Relaxed point defects in GeO2 (P41212)

Each is one defect in a periodic cell, named by the atoms that it adds and removes. Nearby atoms may have rearranged, and its site needn't be the most stable one. Unless it was free, the lattice is the bulk crystal's, which may come from another functional.

N in place of one Ge atom (Ge15NO32, charge +1), loosely relaxed in r2SCAN:
48
Lattice="-9.9604 0 0 0 -9.9604 0 -4.9802 -4.9802 7.1095" pbc="T T T"
Ge -4.24 -4.349 0.095
Ge -9.239 -3.953 0.059
Ge -3.833 -9.351 0.236
N -8.324 -8.853 0.194
O -8.365 -0.191 0.176
O -3.992 -6.071 0.396
O -3.888 -1.128 0.437
O -8.902 -5.635 0.497
O -8.706 -2.863 1.332
O -8.065 -8.341 1.355
O -3.721 -3.61 1.623
O -3.987 -8.534 1.787
Ge -8.208 -6.465 1.849
Ge -8.177 -1.272 1.755
Ge -3.482 -6.839 1.911
Ge -3.349 -1.917 1.921
O -1.626 -1.524 2.035
O -6.475 -11.206 2.107
O -1.731 -6.683 2.069
O -6.548 -6.125 2.215
O -9.13 -10.407 2.941
O -9.167 -6.571 3.294
O -4.04 -11.218 3.416
Ge -10.819 -10.693 3.403
O -4.089 -6.254 3.464
Ge -10.884 -6.111 3.519
O -11.049 -4.352 3.576
Ge -5.714 -10.731 3.654
O -11.401 -9.108 3.824
Ge -5.757 -5.827 3.796
O -6.063 -9.029 3.939
O -8.489 -3.318 4.117
O -5.753 -4.117 4.185
Ge -10.155 -3.374 4.731
O -10.864 -11.727 4.827
Ge -6.99 -13.184 5.062
O -6.41 -11.518 5.073
O -11.305 -6.701 5.125
O -6.57 -6.62 5.145
Ge -11.69 -8.394 5.411
Ge -6.774 -8.356 5.415
O -8.457 -8.786 5.7
O -13.432 -8.55 5.656
O -13.482 -13.215 6.323
O -10.231 -13.978 6.361
O -7.265 -13.75 6.704
O -10.94 -9.047 6.867
O -5.988 -8.817 6.931

N in place of one Ge atom (Ge15NO32, charge -1), loosely relaxed in r2SCAN:
48
Lattice="-9.9604 0 0 0 -9.9604 0 -4.9802 -4.9802 7.1095" pbc="T T T"
Ge -4.19 -4.277 0.049
O -8.544 -0.292 0.022
O -3.684 -0.954 0.264
O -3.843 -5.971 0.359
O -8.922 -5.665 0.372
O -8.081 -8.336 1.182
O -8.66 -2.905 1.281
O -3.754 -3.44 1.534
Ge -8.266 -1.196 1.548
O -3.82 -8.454 1.666
Ge -8.275 -6.621 1.692
Ge -3.36 -1.732 1.792
Ge -3.404 -6.777 1.884
O -6.551 -11.199 1.954
O -6.615 -6.163 2.075
O -1.626 -1.631 2.132
O -1.679 -6.507 2.152
O -9.075 -10.755 3.062
O -9.121 -6.318 3.218
O -4.135 -11.147 3.293
O -4.153 -6.129 3.358
Ge -10.774 -10.91 3.529
Ge -5.847 -10.779 3.513
Ge -10.818 -5.975 3.608
Ge -5.858 -5.785 3.629
O -11.247 -9.234 3.812
O -6.12 -9.06 3.842
O -11.242 -4.293 3.928
O -6.006 -4.072 3.994
O -6.542 -11.537 4.946
O -6.534 -6.61 5.036
O -11.067 -11.72 5.065
O -11.198 -6.774 5.133
O -8.702 -3.694 5.244
Ge -6.957 -13.237 5.267
Ge -11.627 -8.466 5.343
Ge -6.742 -8.335 5.322
Ge -11.308 -13.431 5.504
O -8.434 -8.719 5.638
O -13.374 -8.576 5.576
O -13.123 -13.356 5.972
O -10.902 -9.077 6.829
O -5.937 -8.778 6.829
O -10.567 -14.003 6.954
O -6.884 -13.674 6.97
Ge -8.733 -14.121 7.078
N -13.758 -13.791 7.062
Ge -14.167 -8.949 7.102

N in place of one Ge atom (Ge15NO32, atomic moments summing to 0.8 μB), loosely relaxed in r2SCAN:
48
Lattice="-9.9604 0 0 0 -9.9604 0 -4.9802 -4.9802 7.1095" pbc="T T T"
N -8.712 -8.814 0.049
Ge -4.205 -4.351 0.092
Ge -9.191 -3.943 0.09
O -8.609 -0.287 0.08
Ge -3.798 -9.344 0.253
O -3.979 -6.076 0.4
O -3.828 -1.125 0.439
O -8.985 -5.638 0.504
O -8.563 -2.874 1.327
O -8.494 -8.372 1.393
O -3.68 -3.61 1.615
Ge -8.212 -1.17 1.602
O -3.88 -8.543 1.819
Ge -8.341 -6.607 1.801
Ge -3.486 -6.821 1.933
Ge -3.333 -1.914 1.94
O -6.494 -11.056 1.991
O -1.749 -6.599 2.12
O -6.648 -6.284 2.147
O -1.614 -1.525 2.091
O -9.055 -10.575 3.034
O -9.187 -6.395 3.331
O -4.1 -11.244 3.401
Ge -10.759 -10.697 3.438
O -4.186 -6.226 3.435
Ge -5.782 -10.733 3.58
Ge -10.908 -6.039 3.58
Ge -5.885 -5.852 3.693
O -11.222 -4.306 3.727
O -11.306 -9.083 3.824
O -6.011 -9.027 3.965
O -5.938 -4.122 3.998
O -8.663 -3.366 4.188
Ge -10.3 -13.299 4.87
O -10.93 -11.659 4.909
Ge -7.098 -13.2 4.984
O -6.511 -11.537 4.974
O -6.613 -6.607 5.111
O -11.329 -6.699 5.161
Ge -11.67 -8.404 5.413
Ge -6.73 -8.34 5.424
O -13.401 -8.629 5.647
O -8.408 -8.81 5.701
O -13.137 -13.236 6.244
O -10.261 -13.947 6.496
O -7.257 -13.756 6.65
O -10.897 -9.036 6.867
O -5.941 -8.711 6.957

N in place of one Ge atom (Ge15NO32, charge +1), loosely relaxed in HSE06:
48
Lattice="-9.9604 0 0 0 -9.9604 0 -4.9802 -4.9802 7.1095" pbc="T T T"
Ge -4.231 -4.342 0.094
Ge -9.223 -3.95 0.062
Ge -3.842 -9.333 0.234
N -8.318 -8.848 0.191
O -8.363 -0.184 0.175
O -3.986 -6.053 0.414
O -8.883 -5.62 0.512
O -3.899 -1.103 0.45
O -8.069 -8.329 1.349
O -8.703 -2.839 1.31
O -3.725 -3.59 1.609
Ge -8.186 -1.259 1.748
O -3.986 -8.513 1.777
Ge -3.483 -6.832 1.915
Ge -8.207 -6.464 1.852
Ge -3.361 -1.905 1.914
O -1.646 -1.52 2.044
O -6.498 -11.199 2.124
O -1.74 -6.683 2.085
O -6.559 -6.122 2.227
O -9.154 -10.413 2.92
O -9.174 -6.575 3.279
O -4.06 -11.229 3.406
Ge -10.829 -10.703 3.404
O -4.099 -6.249 3.458
Ge -10.881 -6.12 3.519
O -11.027 -4.369 3.586
Ge -5.723 -10.744 3.659
O -11.403 -9.127 3.838
Ge -5.759 -5.839 3.795
O -6.063 -9.054 3.961
O -8.492 -3.307 4.131
O -5.776 -4.135 4.184
Ge -10.151 -3.379 4.731
O -10.862 -11.74 4.814
Ge -6.991 -13.193 5.057
O -6.403 -11.542 5.073
O -11.307 -6.712 5.113
O -6.554 -6.639 5.137
Ge -11.683 -8.399 5.409
Ge -6.756 -8.364 5.426
O -8.43 -8.794 5.714
O -13.414 -8.552 5.67
O -13.473 -13.215 6.312
O -10.233 -13.967 6.359
O -7.281 -13.76 6.685
O -10.919 -9.041 6.852
O -5.963 -8.815 6.93

N in place of one Ge atom (Ge15NO32, atomic moments summing to 0.8 μB), loosely relaxed in HSE06:
48
Lattice="-9.9604 0 0 0 -9.9604 0 -4.9802 -4.9802 7.1095" pbc="T T T"
N -8.7 -8.809 0.056
Ge -4.2 -4.343 0.092
Ge -9.183 -3.938 0.09
O -8.61 -0.275 0.084
Ge -3.799 -9.334 0.25
O -3.974 -6.06 0.412
O -3.825 -1.107 0.449
O -8.98 -5.625 0.515
O -8.568 -2.855 1.31
O -8.485 -8.362 1.389
O -3.68 -3.595 1.604
Ge -8.219 -1.161 1.598
O -3.878 -8.531 1.808
Ge -8.345 -6.603 1.8
Ge -3.493 -6.817 1.934
Ge -3.34 -1.906 1.937
O -6.512 -11.054 2.002
O -1.763 -6.603 2.136
O -1.629 -1.523 2.105
O -6.662 -6.28 2.155
O -9.071 -10.575 3.018
O -9.199 -6.398 3.316
O -4.114 -11.249 3.392
Ge -10.763 -10.706 3.443
O -4.199 -6.228 3.427
Ge -5.788 -10.741 3.578
Ge -10.91 -6.046 3.582
Ge -5.89 -5.86 3.689
O -11.21 -4.319 3.738
O -11.306 -9.1 3.837
O -6.014 -9.046 3.98
O -5.95 -4.137 4.004
O -8.658 -3.367 4.19
Ge -10.29 -13.306 4.868
O -10.92 -11.673 4.902
Ge -7.099 -13.204 4.978
O -6.511 -11.551 4.963
O -6.607 -6.619 5.101
O -11.328 -6.712 5.153
Ge -11.664 -8.409 5.413
Ge -6.723 -8.342 5.428
O -8.391 -8.814 5.713
O -13.387 -8.63 5.658
O -13.122 -13.234 6.255
O -10.251 -13.945 6.489
O -7.265 -13.755 6.636
O -10.883 -9.033 6.858
O -5.925 -8.709 6.948

N in place of one Ge atom (Ge15NO32, charge -1), loosely relaxed in HSE06:
48
Lattice="-9.9604 0 0 0 -9.9604 0 -4.9802 -4.9802 7.1095" pbc="T T T"
Ge -4.187 -4.266 0.044
O -8.542 -0.273 0.042
O -3.676 -0.936 0.267
O -3.838 -5.947 0.369
O -8.917 -5.645 0.393
O -8.085 -8.319 1.188
O -8.672 -2.882 1.264
O -3.759 -3.418 1.513
O -3.806 -8.435 1.637
Ge -8.276 -1.187 1.554
Ge -8.282 -6.609 1.699
Ge -3.364 -1.721 1.781
Ge -3.406 -6.769 1.875
O -6.576 -11.197 1.969
O -6.635 -6.155 2.091
O -1.642 -1.643 2.147
O -1.696 -6.483 2.165
O -9.099 -10.752 3.048
O -9.142 -6.327 3.207
O -4.152 -11.153 3.272
O -4.167 -6.139 3.342
Ge -10.783 -10.925 3.53
Ge -5.851 -10.789 3.513
Ge -10.823 -5.975 3.612
Ge -5.859 -5.793 3.628
O -11.261 -9.26 3.826
O -6.116 -9.083 3.86
O -11.228 -4.305 3.955
O -6.008 -4.091 4
O -6.53 -11.559 4.936
O -6.515 -6.63 5.025
O -11.054 -11.74 5.056
O -11.206 -6.794 5.117
O -8.678 -3.695 5.236
Ge -6.949 -13.247 5.262
Ge -11.628 -8.475 5.34
Ge -6.729 -8.343 5.325
Ge -11.323 -13.433 5.513
O -8.412 -8.723 5.648
O -13.364 -8.588 5.589
O -13.115 -13.353 5.99
O -10.889 -9.078 6.812
O -5.922 -8.784 6.82
O -10.549 -13.991 6.939
O -6.888 -13.681 6.957
Ge -8.717 -14.112 7.063
N -13.746 -13.783 7.088
Ge -14.161 -8.941 7.107

W in place of one Ge atom (Ge15O32W, charge +2), loosely relaxed in r2SCAN:
48
Lattice="-9.9604 0 0 0 -9.9604 0 -4.9802 -4.9802 7.1095" pbc="T T T"
W -9.116 -9.127 0.002
Ge -4.136 -4.133 0.001
Ge -4.153 -9.137 0.102
O -8.825 -5.873 0.217
O -3.854 -5.86 0.258
O -3.905 -0.892 0.337
O -8.858 -0.898 0.419
O -8.637 -8.196 1.437
O -3.534 -8.327 1.525
O -8.638 -3.494 1.481
O -3.581 -3.402 1.51
Ge -3.298 -6.587 1.76
Ge -8.273 -6.397 1.797
Ge -3.346 -1.687 1.812
Ge -8.314 -1.837 1.912
O -6.55 -6.366 2.036
O -1.567 -6.344 2.037
O -1.63 -11.288 2.061
O -6.617 -1.459 2.074
O -9.119 -11.121 3.304
O -4.125 -11.12 3.313
O -9.063 -6.078 3.312
O -4.058 -6.052 3.267
Ge -5.778 -5.854 3.548
Ge -10.842 -10.762 3.564
Ge -5.839 -10.811 3.551
Ge -10.804 -5.827 3.553
O -6.15 -9.097 3.789
O -11.042 -9.041 3.843
O -11.046 -4.084 3.791
O -6.142 -4.133 3.806
O -6.438 -11.588 5.033
O -6.303 -6.609 5.048
O -11.361 -11.539 5.07
O -11.319 -6.55 5.069
Ge -6.812 -13.284 5.199
Ge -11.379 -13.263 5.308
Ge -6.669 -8.325 5.294
Ge -11.569 -8.279 5.35
O -8.466 -13.609 5.635
O -8.384 -8.556 5.601
O -13.309 -8.51 5.59
O -13.17 -13.654 5.663
O -5.865 -13.829 6.689
O -5.878 -8.885 6.772
O -10.852 -13.8 6.891
O -10.845 -8.834 6.854
Ge -14.123 -9.134 7.008

W in place of one Ge atom (Ge15O32W, atomic moments summing to 1.9 μB), loosely relaxed in r2SCAN:
48
Lattice="-9.9604 0 0 0 -9.9604 0 -4.9802 -4.9802 7.1095" pbc="T T T"
Ge -4.208 -9.067 0.015
Ge -9.068 -4.213 0.013
Ge -4.084 -4.083 0.007
O -8.833 -5.947 0.291
O -3.83 -5.808 0.278
O -8.834 -1.057 0.31
O -3.88 -0.818 0.294
O -3.645 -8.293 1.497
O -3.547 -3.313 1.5
O -8.593 -8.411 1.601
O -8.542 -3.51 1.551
Ge -8.302 -6.682 1.816
Ge -3.328 -6.578 1.782
Ge -8.292 -1.78 1.824
Ge -3.318 -1.586 1.784
O -6.574 -11.391 2.061
O -1.596 -11.254 2.053
O -6.575 -6.405 2.065
O -1.602 -6.346 2.068
O -9.057 -11.144 3.304
O -4.096 -11.048 3.287
O -9.062 -6.11 3.305
O -4.101 -6.019 3.268
Ge -5.825 -10.802 3.545
Ge -5.833 -5.817 3.549
Ge -10.765 -10.777 3.559
Ge -10.782 -5.814 3.56
O -11.007 -9.052 3.849
O -6.075 -9.077 3.823
O -11.026 -4.083 3.804
O -6.21 -4.106 3.794
O -6.411 -11.57 5.023
O -11.314 -11.538 5.052
O -11.335 -6.573 5.056
O -6.278 -6.591 5.074
Ge -6.82 -13.272 5.248
Ge -11.579 -13.265 5.288
Ge -11.564 -8.3 5.348
Ge -6.566 -8.316 5.338
O -13.318 -13.546 5.465
O -8.54 -13.508 5.56
O -13.273 -8.636 5.636
O -8.294 -8.543 5.618
O -10.92 -13.805 6.844
O -6.093 -13.802 6.767
O -5.803 -8.886 6.824
O -10.788 -8.799 6.851
W -14.192 -14.154 7.047

W in place of one Ge atom (Ge15O32W, charge -2), loosely relaxed in r2SCAN:
48
Lattice="-9.9604 0 0 0 -9.9604 0 -4.9802 -4.9802 7.1095" pbc="T T T"
W -9.487 -9.452 0.017
Ge -3.914 -9.173 0.019
Ge -4.158 -4.135 0.007
O -3.894 -5.854 0.29
O -9.046 -5.561 0.281
O -3.586 -0.924 0.341
O -1.032 -9.37 0.897
O -8.509 -8.214 1.269
O -8.542 -2.982 1.343
O -3.661 -3.395 1.526
O -3.784 -8.35 1.586
Ge -8.384 -6.519 1.596
Ge -8.283 -1.197 1.709
Ge -3.466 -6.639 1.812
O -6.669 -6.151 1.866
Ge -3.231 -1.709 1.876
O -6.502 -11.234 2.062
O -1.74 -6.391 2.082
O -11.489 -1.746 2.303
O -9.14 -6.093 3.151
O -4.026 -11.033 3.31
O -4.271 -6.071 3.268
O -8.943 -11.144 3.429
Ge -5.995 -5.668 3.427
Ge -10.837 -5.866 3.526
Ge -5.767 -10.753 3.57
Ge -10.661 -10.977 3.686
O -6.197 -3.958 3.703
O -6.066 -9.014 3.82
O -11.086 -9.26 3.858
O -11.125 -4.17 3.872
O -6.754 -6.512 4.782
O -11.276 -6.704 5.011
O -6.252 -11.496 5.074
O -11.172 -11.697 5.22
Ge -6.716 -8.206 5.239
Ge -11.615 -8.411 5.299
Ge -11.57 -13.414 5.44
Ge -6.226 -13.275 5.423
O -13.345 -8.609 5.512
O -8.405 -8.62 5.592
O -13.269 -13.593 5.733
O -8.015 -13.496 5.786
O -4.571 -6.041 6.351
O -10.626 -14.109 6.752
O -10.861 -8.863 6.83
O -5.935 -8.577 6.774
Ge -14.162 -8.797 7.076

W in place of one Ge atom (Ge15O32W, charge -1, atomic moments summing to 0.9 μB), loosely relaxed in r2SCAN:
48
Lattice="-9.9604 0 0 0 -9.9604 0 -4.9802 -4.9802 7.1095" pbc="T T T"
W -9.572 -9.018 0.049
O -3.827 -5.816 0.224
O -3.665 -0.832 0.247
O -9.024 -0.879 0.278
O -9.025 -5.912 0.354
O -1.151 -8.878 0.834
O -8.6 -3.379 1.44
O -8.403 -8.415 1.509
O -3.787 -8.271 1.541
O -3.642 -3.343 1.461
Ge -8.327 -1.647 1.725
Ge -8.338 -6.684 1.807
Ge -3.372 -6.58 1.75
Ge -3.293 -1.638 1.76
O -6.6 -11.302 1.942
O -6.626 -6.322 1.964
O -1.656 -6.29 2.047
O -1.577 -1.577 2.148
O -4.112 -11.001 3.195
O -4.142 -5.988 3.222
O -9.04 -11.108 3.265
O -9.139 -6.159 3.299
Ge -5.877 -5.727 3.446
Ge -5.851 -10.786 3.467
Ge -10.758 -10.876 3.577
Ge -10.859 -5.839 3.571
O -6.28 -4.033 3.577
O -6.13 -9.055 3.742
O -11.074 -9.153 3.82
O -11.146 -4.132 3.886
O -6.323 -11.568 4.948
O -6.371 -6.554 4.941
O -11.437 -6.669 5.018
O -11.225 -11.595 5.115
Ge -6.637 -8.274 5.233
Ge -6.334 -13.362 5.29
Ge -11.636 -8.397 5.305
Ge -11.605 -13.303 5.412
O -13.343 -8.741 5.591
O -8.359 -8.531 5.556
O -8.12 -13.489 5.655
O -13.32 -13.395 5.74
O -10.695 -13.938 6.766
O -10.834 -8.849 6.805
O -5.894 -8.798 6.754
Ge -8.951 -14.048 7.075
Ge -14.164 -9.168 7.096
Ge -9.102 -9.084 7.059

W in place of one Ge atom (Ge15O32W, charge +1, atomic moments summing to 1 μB), loosely relaxed in r2SCAN:
48
Lattice="-9.9604 0 0 0 -9.9604 0 -4.9802 -4.9802 7.1095" pbc="T T T"
Ge -4.112 -4.111 0.008
Ge -4.167 -9.102 0.094
O -8.817 -5.891 0.227
O -3.837 -5.834 0.279
O -8.87 -0.983 0.307
O -3.89 -0.857 0.344
O -8.637 -8.269 1.514
O -3.571 -8.303 1.54
O -8.602 -3.484 1.491
O -3.569 -3.368 1.514
Ge -3.306 -6.572 1.788
Ge -8.285 -6.517 1.788
Ge -8.304 -1.789 1.83
Ge -3.335 -1.65 1.821
O -6.557 -6.351 2.047
O -1.616 -11.287 2.074
O -1.577 -6.327 2.064
O -6.594 -1.452 2.062
O -9.08 -11.122 3.279
O -4.122 -11.105 3.32
O -9.046 -6.06 3.3
O -4.08 -6.027 3.28
Ge -10.792 -10.776 3.567
Ge -5.846 -10.822 3.554
Ge -10.775 -5.801 3.562
Ge -5.806 -5.822 3.556
O -11.019 -9.052 3.841
O -6.13 -9.099 3.796
O -11.019 -4.068 3.818
O -6.149 -4.108 3.851
O -6.43 -11.576 5.048
O -11.314 -11.536 5.076
O -11.305 -6.557 5.062
O -6.302 -6.605 5.054
Ge -11.457 -13.265 5.333
Ge -6.807 -13.275 5.27
Ge -11.556 -8.285 5.341
Ge -6.628 -8.325 5.305
O -13.215 -13.616 5.595
O -8.494 -13.573 5.626
O -13.285 -8.553 5.594
O -8.347 -8.552 5.611
O -6.016 -13.818 6.81
O -5.841 -8.882 6.781
O -10.816 -8.817 6.848
O -10.867 -13.793 6.908
Ge -14.084 -9.15 7.04
W -14.17 -14.123 7.081

W in place of one Ge atom (Ge15O32W, charge +2), relaxed in HSE06:
48
Lattice="-9.9604 0 0 0 -9.9604 0 -4.9802 -4.9802 7.1095" pbc="T T T"
W -9.119 -9.127 0
Ge -4.126 -4.124 0
Ge -4.15 -9.128 0.098
O -8.819 -5.864 0.23
O -3.847 -5.841 0.269
O -3.905 -0.874 0.345
O -8.856 -0.878 0.42
O -8.646 -8.194 1.421
O -3.538 -8.31 1.509
O -8.645 -3.476 1.472
O -3.576 -3.382 1.498
Ge -3.302 -6.58 1.761
Ge -8.279 -6.403 1.799
Ge -3.352 -1.676 1.81
Ge -8.323 -1.832 1.91
O -6.566 -6.364 2.049
O -6.637 -11.414 2.084
O -1.643 -11.28 2.071
O -1.58 -6.342 2.05
O -9.135 -11.129 3.294
O -4.143 -11.13 3.302
O -9.074 -6.072 3.298
O -4.071 -6.048 3.256
Ge -5.783 -5.859 3.548
Ge -10.847 -10.767 3.564
Ge -5.846 -10.818 3.552
Ge -10.807 -5.831 3.553
O -6.161 -9.114 3.799
O -11.037 -4.096 3.807
O -6.148 -4.148 3.819
O -11.037 -9.054 3.855
O -6.432 -11.607 5.025
O -6.295 -6.621 5.04
O -11.359 -11.554 5.059
O -11.317 -6.563 5.058
Ge -6.807 -13.293 5.203
Ge -11.384 -13.268 5.306
Ge -11.562 -8.283 5.35
Ge -6.659 -8.328 5.297
O -8.45 -13.618 5.642
O -8.364 -8.553 5.612
O -13.292 -8.514 5.604
O -13.169 -13.662 5.677
O -5.848 -13.827 6.69
O -5.859 -8.887 6.761
O -10.825 -8.829 6.842
O -10.843 -13.797 6.878
Ge -14.114 -9.132 7.011

W in place of one Ge atom (Ge15O32W, charge +1, atomic moments summing to 1 μB), relaxed in HSE06:
48
Lattice="-9.9604 0 0 0 -9.9604 0 -4.9802 -4.9802 7.1095" pbc="T T T"
Ge -4.103 -4.103 0.007
Ge -4.163 -9.093 0.089
O -8.816 -5.881 0.242
O -3.831 -5.818 0.288
O -8.859 -0.958 0.317
O -3.886 -0.838 0.351
O -8.655 -8.257 1.5
O -3.578 -8.287 1.525
O -8.6 -3.464 1.48
O -3.567 -3.348 1.5
Ge -3.315 -6.565 1.788
Ge -8.297 -6.519 1.792
Ge -8.309 -1.779 1.824
Ge -3.342 -1.639 1.818
O -6.611 -11.402 2.069
O -1.632 -11.279 2.085
O -6.58 -6.349 2.059
O -1.596 -6.328 2.077
O -9.096 -11.125 3.259
O -4.14 -11.114 3.309
O -9.064 -6.055 3.287
O -4.099 -6.021 3.266
Ge -10.798 -10.785 3.569
Ge -5.853 -10.827 3.553
Ge -10.784 -5.81 3.563
Ge -5.816 -5.828 3.555
O -6.139 -9.115 3.807
O -11.013 -4.086 3.836
O -11.011 -9.07 3.857
O -6.156 -4.124 3.865
O -6.427 -11.59 5.037
O -6.295 -6.619 5.045
O -11.308 -11.557 5.066
O -11.307 -6.575 5.052
Ge -11.462 -13.275 5.332
Ge -6.797 -13.279 5.275
Ge -11.549 -8.294 5.341
Ge -6.618 -8.33 5.307
O -13.207 -13.634 5.609
O -8.475 -13.572 5.637
O -13.269 -8.564 5.605
O -8.328 -8.552 5.622
O -5.982 -13.813 6.799
O -5.822 -8.883 6.772
O -10.798 -8.812 6.838
O -10.858 -13.792 6.894
Ge -14.075 -9.146 7.044
W -14.157 -14.118 7.086

W in place of one Ge atom (Ge15O32W, atomic moments summing to 1.9 μB), loosely relaxed in HSE06:
48
Lattice="-9.9604 0 0 0 -9.9604 0 -4.9802 -4.9802 7.1095" pbc="T T T"
Ge -9.052 -4.227 0.024
Ge -4.067 -4.067 0.005
O -8.833 -5.949 0.326
O -3.816 -5.779 0.288
O -8.82 -1.027 0.334
O -3.883 -0.787 0.296
O -3.679 -8.269 1.471
O -8.538 -3.496 1.54
O -3.541 -3.277 1.479
O -8.594 -8.403 1.615
Ge -8.316 -6.688 1.846
Ge -3.344 -6.572 1.778
Ge -8.29 -1.776 1.817
Ge -3.325 -1.559 1.773
O -6.586 -11.387 2.073
O -1.614 -11.227 2.055
O -6.602 -6.4 2.093
O -1.627 -6.371 2.086
O -4.123 -6.005 3.247
O -9.075 -11.167 3.285
O -4.114 -11.049 3.268
O -9.091 -6.109 3.312
Ge -5.831 -10.807 3.544
Ge -10.767 -10.79 3.554
Ge -10.804 -5.833 3.563
Ge -5.841 -5.816 3.556
O -6.074 -9.093 3.839
O -11.031 -4.11 3.805
O -6.229 -4.121 3.81
O -10.99 -9.076 3.869
O -11.315 -11.566 5.026
O -6.418 -11.576 5.006
O -11.363 -6.598 5.043
O -6.249 -6.61 5.071
Ge -11.604 -13.28 5.263
Ge -6.802 -13.27 5.26
Ge -11.557 -8.317 5.349
Ge -6.54 -8.323 5.345
O -13.327 -13.551 5.458
O -8.515 -13.503 5.57
O -8.258 -8.541 5.633
O -13.249 -8.675 5.655
O -6.044 -13.783 6.748
O -10.923 -13.808 6.805
O -5.773 -8.892 6.818
O -10.759 -8.785 6.838
W -14.162 -14.133 7.063
Ge -9.202 -14.03 7.106

W in place of one Ge atom (Ge15O32W, charge -1, atomic moments summing to 0.9 μB), loosely relaxed in HSE06:
48
Lattice="-9.9604 0 0 0 -9.9604 0 -4.9802 -4.9802 7.1095" pbc="T T T"
W -9.575 -9.005 0.025
O -3.822 -5.803 0.235
O -9.028 -0.852 0.294
O -3.662 -0.817 0.257
O -9.02 -5.899 0.363
O -1.131 -8.854 0.835
O -8.6 -3.359 1.428
O -3.644 -3.328 1.449
O -8.415 -8.404 1.484
O -3.782 -8.257 1.525
Ge -8.339 -1.636 1.722
Ge -8.343 -6.685 1.803
Ge -3.375 -6.573 1.751
Ge -3.302 -1.632 1.76
O -6.622 -11.294 1.951
O -6.64 -6.321 1.973
O -1.669 -6.29 2.061
O -1.596 -1.566 2.161
O -4.132 -11.007 3.183
O -4.155 -5.989 3.212
O -9.057 -11.107 3.253
O -9.151 -6.166 3.286
Ge -5.882 -5.737 3.445
Ge -5.862 -10.795 3.467
Ge -10.763 -10.883 3.583
Ge -10.859 -5.844 3.572
O -6.282 -4.054 3.595
O -11.077 -9.169 3.835
O -6.132 -9.072 3.755
O -11.147 -4.147 3.897
O -6.325 -11.59 4.935
O -6.363 -6.572 4.93
O -11.436 -6.681 5.007
O -11.219 -11.611 5.111
Ge -6.626 -8.282 5.236
Ge -6.326 -13.375 5.297
Ge -11.629 -8.399 5.308
Ge -11.6 -13.311 5.412
O -13.325 -8.741 5.605
O -8.339 -8.536 5.568
O -8.107 -13.495 5.667
O -13.309 -13.395 5.742
O -5.873 -8.797 6.745
O -10.689 -13.942 6.759
O -10.815 -8.845 6.794
Ge -8.954 -14.044 7.073
Ge -14.152 -9.164 7.101
Ge -9.093 -9.08 7.059

W in place of one Ge atom (Ge15O32W, charge -2), loosely relaxed in HSE06:
48
Lattice="-9.9604 0 0 0 -9.9604 0 -4.9802 -4.9802 7.1095" pbc="T T T"
W -9.483 -9.442 0.012
Ge -3.909 -9.165 0.018
Ge -4.154 -4.132 0.006
O -3.89 -5.841 0.299
O -9.051 -5.557 0.294
O -3.584 -0.906 0.352
O -1.012 -9.374 0.897
O -8.518 -8.204 1.26
O -8.542 -2.97 1.327
O -3.667 -3.381 1.514
O -3.779 -8.334 1.572
Ge -8.393 -6.519 1.599
Ge -8.289 -1.193 1.703
Ge -3.47 -6.631 1.81
O -6.688 -6.141 1.875
Ge -3.24 -1.704 1.875
O -6.519 -11.232 2.07
O -1.754 -6.386 2.096
O -11.509 -1.743 2.315
O -9.155 -6.098 3.144
O -4.044 -11.032 3.297
O -4.288 -6.074 3.254
O -8.96 -11.143 3.411
Ge -6.004 -5.672 3.427
Ge -10.841 -5.869 3.527
Ge -5.776 -10.76 3.568
Ge -10.667 -10.985 3.686
O -6.194 -3.971 3.72
O -6.066 -9.029 3.831
O -11.089 -9.276 3.874
O -11.122 -4.183 3.882
O -6.753 -6.529 4.771
O -11.274 -6.719 5
O -6.248 -11.506 5.064
O -11.164 -11.711 5.213
Ge -6.71 -8.213 5.239
Ge -11.609 -8.416 5.302
Ge -11.564 -13.419 5.44
Ge -6.215 -13.276 5.427
O -13.33 -8.613 5.526
O -8.389 -8.625 5.603
O -13.252 -13.594 5.746
O -7.997 -13.494 5.8
O -4.568 -6.017 6.345
O -10.61 -14.102 6.742
O -10.848 -8.866 6.82
O -5.918 -8.574 6.761
Ge -14.156 -8.803 7.078

Ta in place of one Ge atom (Ge15O32Ta, charge +1), loosely relaxed in r2SCAN:
48
Lattice="-9.9604 0 0 0 -9.9604 0 -4.9802 -4.9802 7.1095" pbc="T T T"
Ta -9.151 -9.153 0.002
Ge -4.186 -9.103 0.039
O -8.833 -5.909 0.268
O -3.843 -5.831 0.271
O -3.885 -0.854 0.299
O -8.839 -0.998 0.375
O -8.607 -8.257 1.527
O -3.617 -8.315 1.503
O -8.576 -3.519 1.52
O -3.576 -3.352 1.501
Ge -3.32 -6.593 1.77
Ge -8.284 -6.521 1.828
Ge -3.336 -1.632 1.787
Ge -8.292 -1.824 1.861
O -1.614 -11.277 2.042
O -1.589 -6.374 2.048
O -6.592 -11.403 2.072
O -6.558 -6.351 2.064
O -9.088 -11.13 3.283
O -4.108 -11.079 3.291
O -9.071 -6.076 3.326
O -4.071 -6.04 3.272
Ge -10.802 -10.78 3.546
Ge -10.807 -5.829 3.55
Ge -5.828 -10.807 3.552
Ge -5.792 -5.82 3.563
O -11.027 -9.058 3.832
O -6.105 -9.087 3.809
O -11.058 -4.092 3.774
O -6.149 -4.106 3.823
O -6.415 -11.572 5.036
O -11.333 -11.549 5.045
O -11.344 -6.573 5.054
O -6.287 -6.599 5.065
Ge -6.799 -13.272 5.248
Ge -11.502 -13.276 5.277
Ge -11.571 -8.303 5.335
Ge -6.609 -8.32 5.318
O -13.235 -13.607 5.579
O -8.494 -13.552 5.591
O -13.294 -8.594 5.606
O -8.33 -8.556 5.607
O -5.973 -13.823 6.733
O -10.889 -13.819 6.839
O -5.836 -8.873 6.806
O -10.814 -8.822 6.836
Ge -14.083 -9.168 7.068
Ge -9.089 -9.087 7.108
